Relaxed surfaces of Hf2ZrGaC (Cmcm)

Miller indices refer to the conventional cell with roughly a = 3.4 Å, b = 11.4 Å, c = 8.9 Å. A slab's termination, or an adsorbate's site, needn't be the most stable one. Unless it was free, the lattice is the bulk crystal's, which may come from another functional.

A (010) slab (6 C, 6 Ga, 12 Hf and 6 Zr atoms), relaxed in r2SCAN with the first 14 atoms held:
30
Lattice="3.381 0 0 0 8.9783 0 0 0 30.6562" pbc="T T F"
Hf 0 0.408 11.807
Hf 0 4.081 11.807
Ga 1.69 2.245 13.175
Ga 0 6.734 13.187
Hf 1.69 4.897 14.555
Hf 1.69 8.57 14.555
Zr 0 2.245 15.466
C 0 0 16.018
C 0 4.489 16.018
Zr 0 6.734 16.571
Hf 1.69 0.408 17.481
Hf 1.69 4.081 17.481
Ga 0 2.245 18.85
Ga 1.69 6.734 18.861
Ga 1.69 6.734 7.631
Ga 0 2.245 7.726
Hf 0 4.901 8.848
Hf 0 8.567 8.848
Zr 1.69 2.245 9.864
C 1.69 4.501 10.337
C 1.69 8.967 10.337
Zr 1.69 6.734 10.9
Hf 0 4.908 20.221
Hf 0 8.56 20.221
Zr 1.69 2.245 21.076
C 1.69 0.008 21.748
C 1.69 4.481 21.748
Zr 1.69 6.734 22.225
Hf 0 0.569 23.046
Hf 0 3.92 23.046

A (010) slab (6 C, 6 Ga, 12 Hf and 6 Zr atoms), relaxed in r2SCAN:
30
Lattice="3.381 0 0 0 8.9783 0 0 0 32.0126" pbc="T T F"
Ga 0 6.734 7.634
Hf 1.69 4.906 8.864
Hf 1.69 8.561 8.864
Zr 0 2.245 9.865
C 0 0.013 10.316
C 0 4.477 10.316
Zr 0 6.734 10.897
Hf 1.69 0.402 11.819
Hf 1.69 4.087 11.819
Ga 0 2.245 13.169
Ga 1.69 6.734 13.179
Hf 0 4.891 14.54
Hf 0 8.576 14.54
Zr 1.69 2.245 15.459
C 1.69 0 16.006
C 1.69 4.489 16.006
Zr 1.69 6.734 16.554
Hf 0 0.402 17.473
Hf 0 4.087 17.473
Ga 1.69 2.245 18.834
Ga 0 6.734 18.843
Hf 1.69 4.891 20.194
Hf 1.69 8.576 20.194
Zr 0 2.245 21.115
C 0 4.502 21.697
C 0 8.966 21.697
Zr 0 6.734 22.148
Hf 1.69 0.417 23.148
Hf 1.69 4.072 23.148
Ga 0 2.245 24.379

A (011) slab (6 C, 6 Ga, 12 Hf and 6 Zr atoms), relaxed in r2SCAN:
30
Lattice="3.381 0 0 0 14.4715 0 0 0 24.8768" pbc="T T F"
Zr 0 13.469 7.641
Hf 1.69 10.847 7.789
Hf 0 2.982 8.44
C 1.69 4.375 8.771
Ga 1.69 8.104 8.91
Ga 1.69 0.788 8.971
C 0 11.693 8.959
Hf 0 5.811 9.413
Hf 1.69 12.583 10.226
Zr 0 9.878 10.38
Zr 1.69 3.481 11
Hf 0 0.739 11.227
Hf 1.69 7.501 11.796
C 1.69 1.665 12.438
Ga 0 5.285 12.364
C 0 8.901 12.438
Ga 0 12.518 12.513
Hf 1.69 10.301 13.081
Hf 0 2.592 13.649
Zr 1.69 14.322 13.877
Zr 0 7.924 14.497
Hf 1.69 5.22 14.651
Hf 0 11.991 15.464
Ga 1.69 2.543 15.906
C 0 6.11 15.918
Ga 1.69 9.699 15.967
C 1.69 13.427 16.106
Hf 0 0.349 16.437
Hf 1.69 6.955 17.088
Zr 0 4.333 17.236

A (001) slab (4 C, 4 Ga, 8 Hf and 4 Zr atoms), relaxed in r2SCAN with the first 10 atoms held:
20
Lattice="3.381 0 0 1.6905 5.6748 0 0 0 31.1201" pbc="T T F"
Hf 3.381 4.211 11.989
C 0 0 12.397
Hf 1.69 1.463 12.805
Ga 3.381 2.831 14.642
Zr 1.69 5.122 14.642
Hf 1.69 1.463 16.478
C 0 0 16.886
Hf 3.381 4.211 17.294
Zr 3.381 0.552 19.131
Ga 1.69 2.843 19.131
Hf 1.69 1.527 7.576
C 3.381 0.081 7.81
Hf 3.381 4.29 8.311
Ga 1.69 2.872 10.129
Zr 3.381 0.564 10.161
Hf 3.381 4.225 20.945
C 1.69 5.674 21.357
Hf 1.69 1.49 21.798
Zr 1.69 5.187 23.519
Ga 3.381 2.862 23.632

A (130) slab (10 C, 10 Ga, 20 Hf and 10 Zr atoms), relaxed in r2SCAN:
50
Lattice="7.6107 0 0 0 8.9783 0 0 0 26.3522" pbc="T T F"
Ga 2.011 6.734 7.501
Zr 4.877 6.734 7.867
Hf 7.499 4.897 7.984
Hf 7.499 8.57 7.984
C 5.371 0.002 8.137
C 5.371 4.487 8.137
Hf 3.167 0.405 8.461
Ga 1.018 2.245 8.496
Hf 3.167 4.084 8.461
Zr 5.799 2.245 8.664
Ga 7.516 6.734 10.046
Zr 2.761 6.734 10.263
Hf 5.347 4.914 10.42
Hf 5.347 8.554 10.42
C 3.104 0.009 10.647
C 3.104 4.48 10.647
Hf 0.887 0.443 10.878
Hf 0.887 4.046 10.878
Zr 3.561 2.245 10.982
Ga 6.345 2.245 11.384
Ga 5.2 6.734 12.584
Zr 0.45 6.734 12.826
Hf 3.062 4.865 12.855
Hf 3.062 8.602 12.855
C 0.852 0 13.176
C 0.852 4.489 13.176
Hf 6.252 0.376 13.497
Zr 1.254 2.245 13.526
Hf 6.252 4.113 13.497
Ga 4.114 2.245 13.769
Ga 2.97 6.734 14.969
Zr 5.753 6.734 15.37
Hf 0.817 4.933 15.474
Hf 0.817 8.535 15.474
C 6.21 4.498 15.705
C 6.21 8.969 15.705
Hf 3.967 0.425 15.932
Hf 3.967 4.065 15.932
Zr 6.553 2.245 16.089
Ga 1.799 2.245 16.306
Zr 3.516 6.734 17.689
Hf 6.147 4.894 17.891
Ga 0.686 6.734 17.856
Hf 6.147 8.574 17.891
C 3.944 4.492 18.215
C 3.944 8.976 18.215
Hf 1.815 0.408 18.369
Hf 1.815 4.081 18.369
Zr 4.437 2.245 18.485
Ga 7.303 2.245 18.851

A (021) slab (6 C, 6 Ga, 12 Hf and 6 Zr atoms), relaxed in r2SCAN with the first 14 atoms held:
30
Lattice="3.381 0 0 1.6905 10.6214 0 0 0 29.6416" pbc="T T F"
Hf 1.69 1.832 12.297
Hf 1.69 7.191 12.372
Ga 3.381 9.474 12.548
Zr 3.381 4.462 13.02
C 3.381 2.269 13.752
Zr 3.381 0.077 14.484
Ga 1.69 5.686 14.956
Hf 3.381 7.969 15.131
Hf 1.69 2.706 15.207
C 1.69 9.096 16.15
Hf 3.381 4.864 17.094
Hf 3.381 10.223 17.169
Ga 3.381 1.885 17.345
Zr 1.69 7.494 17.817
Hf 1.69 9.559 7.622
Zr 1.69 1.391 8.337
C 3.381 9.897 9.012
Zr 3.381 7.731 9.729
Ga 3.381 2.65 10.191
Hf 1.69 4.906 10.371
Hf 1.69 10.328 10.475
C 3.381 6.046 11.296
C 1.69 5.308 18.571
Zr 1.69 3.102 19.263
Ga 3.381 8.712 19.72
Hf 3.381 0.384 19.939
Hf 3.381 5.77 20.036
C 1.69 1.468 21.019
Hf 3.381 2.652 21.9
Ga 1.69 4.818 22.076

A (023) slab (8 C, 8 Ga, 16 Hf and 8 Zr atoms), relaxed in r2SCAN with the first 15 atoms held:
40
Lattice="3.381 0 0 1.6905 19.2469 0 0 0 25.9733" pbc="T T F"
C 3.381 7.945 11.191
Ga 1.69 4.383 11.85
Zr 1.69 14.5 12.11
Hf 1.69 9.049 12.234
Hf 1.69 18.593 12.193
C 1.69 0.831 12.514
Hf 3.381 2.316 12.836
Hf 3.381 11.86 12.794
Zr 3.381 6.409 12.918
Ga 3.381 16.527 13.179
C 1.69 12.964 13.838
Ga 3.381 9.402 14.497
Zr 1.69 0.273 14.757
Hf 1.69 4.366 14.84
Hf 3.381 14.068 14.881
Hf 3.381 1.774 7.698
C 1.69 2.94 8.388
Ga 1.69 18.606 9.25
Hf 3.381 4.009 9.575
Zr 3.381 9.47 9.586
Hf 3.381 13.542 9.675
C 1.69 14.971 9.763
Hf 1.69 6.858 10.121
Hf 3.381 16.488 10.163
Zr 1.69 1.398 10.31
Ga 1.69 11.476 10.564
C 3.381 5.863 15.146
Hf 1.69 16.881 15.411
Hf 1.69 7.355 15.454
Zr 1.69 11.411 15.546
Ga 3.381 2.318 15.978
C 3.381 18.001 16.487
Ga 1.69 14.461 17.114
Zr 3.381 5.266 17.276
Hf 3.381 9.399 17.525
Hf 1.69 19.032 17.495
C 1.69 10.943 17.891
Hf 3.381 12.371 17.981
Zr 3.381 16.469 18.09
Ga 1.69 7.269 18.31

A (150) slab (12 C, 12 Ga, 24 Hf and 12 Zr atoms), relaxed in r2SCAN:
60
Lattice="8.9783 0 0 0 10.1807 0 0 0 25.3554" pbc="T T F"
Zr 6.734 1.417 7.643
Ga 2.245 5.503 7.6
Hf 0.449 3.292 7.797
Hf 4.04 3.292 7.797
C 0.016 1.094 7.97
C 4.474 1.094 7.97
Hf 4.869 9.135 8.286
Hf 8.598 9.135 8.286
Ga 6.734 6.984 8.496
Zr 2.245 0.8 8.595
Ga 2.245 8.125 8.845
Zr 6.734 4.095 9.376
Hf 0.39 6.085 9.609
Hf 4.099 6.085 9.609
C 4.493 3.876 9.854
C 8.974 3.876 9.854
Hf 4.905 1.628 10.187
Hf 8.562 1.628 10.187
Zr 2.245 3.512 10.338
Ga 6.734 9.618 10.288
Ga 2.245 0.879 11.348
Zr 6.734 6.963 11.365
Hf 0.454 8.844 11.395
Hf 4.035 8.844 11.395
C 0.016 6.649 11.754
C 4.474 6.649 11.754
Hf 4.877 4.419 12.014
Hf 8.59 4.419 12.014
Ga 6.734 2.298 12.21
Zr 2.245 6.335 12.275
Ga 2.245 3.651 13.146
Zr 6.734 9.795 13.08
Hf 0.388 1.53 13.341
Hf 4.101 1.53 13.341
C 4.505 9.48 13.601
C 8.963 9.48 13.601
Ga 6.734 5.069 14.007
Hf 4.944 7.285 13.961
Hf 8.524 7.285 13.961
Zr 2.245 9.166 13.99
Zr 6.734 2.437 15.017
Ga 2.245 6.512 15.068
Hf 0.416 4.321 15.168
Hf 4.073 4.321 15.168
C 0.004 2.073 15.501
C 4.485 2.073 15.501
Hf 4.88 10.045 15.747
Hf 8.588 10.045 15.747
Zr 2.245 1.854 15.979
Ga 6.734 8.004 16.51
Zr 6.734 5.149 16.76
Ga 2.245 9.146 16.859
Hf 0.38 6.994 17.069
Hf 4.109 6.994 17.069
C 4.505 4.855 17.386
C 8.963 4.855 17.386
Hf 4.938 2.657 17.558
Hf 8.529 2.657 17.558
Zr 2.245 4.532 17.713
Ga 6.734 0.446 17.756

A (041) slab (8 C, 8 Ga, 16 Hf and 8 Zr atoms), relaxed in r2SCAN with the first 20 atoms held:
40
Lattice="3.381 0 0 1.6905 18.8321 0 0 0 28.011" pbc="T T F"
Zr 3.381 10.007 11.574
Hf 1.69 12.811 11.643
C 3.381 7.701 11.724
Hf 1.69 2.59 11.804
Zr 3.381 5.394 11.873
Ga 3.381 14.975 12.395
Hf 3.381 17.92 12.911
C 3.381 3.42 13.077
Hf 1.69 7.752 13.242
Ga 1.69 10.698 13.759
Zr 3.381 1.446 14.28
Hf 1.69 4.25 14.349
C 1.69 17.972 14.429
Hf 3.381 12.861 14.51
Zr 1.69 15.665 14.579
Ga 3.381 6.414 15.1
Hf 3.381 9.359 15.617
C 1.69 13.691 15.782
Hf 3.381 18.024 15.948
Ga 1.69 2.137 16.464
Hf 1.69 16.315 7.662
Ga 3.381 9.017 8.45
Zr 3.381 18.513 8.978
Hf 1.69 11.128 9.091
C 3.381 16.29 9.082
Zr 3.381 14.006 9.242
Hf 1.69 7.661 10.191
C 3.381 11.988 10.328
Hf 1.69 16.342 10.611
Ga 3.381 0.434 11.094
Zr 1.69 11.7 16.914
Hf 3.381 14.511 17.074
Hf 3.381 4.314 17.234
Zr 1.69 7.122 17.241
C 1.69 9.439 17.159
Ga 1.69 16.584 17.686
C 1.69 5.133 18.558
Hf 3.381 9.453 18.672
Hf 3.381 6.068 19.683
Ga 1.69 8.151 20.45
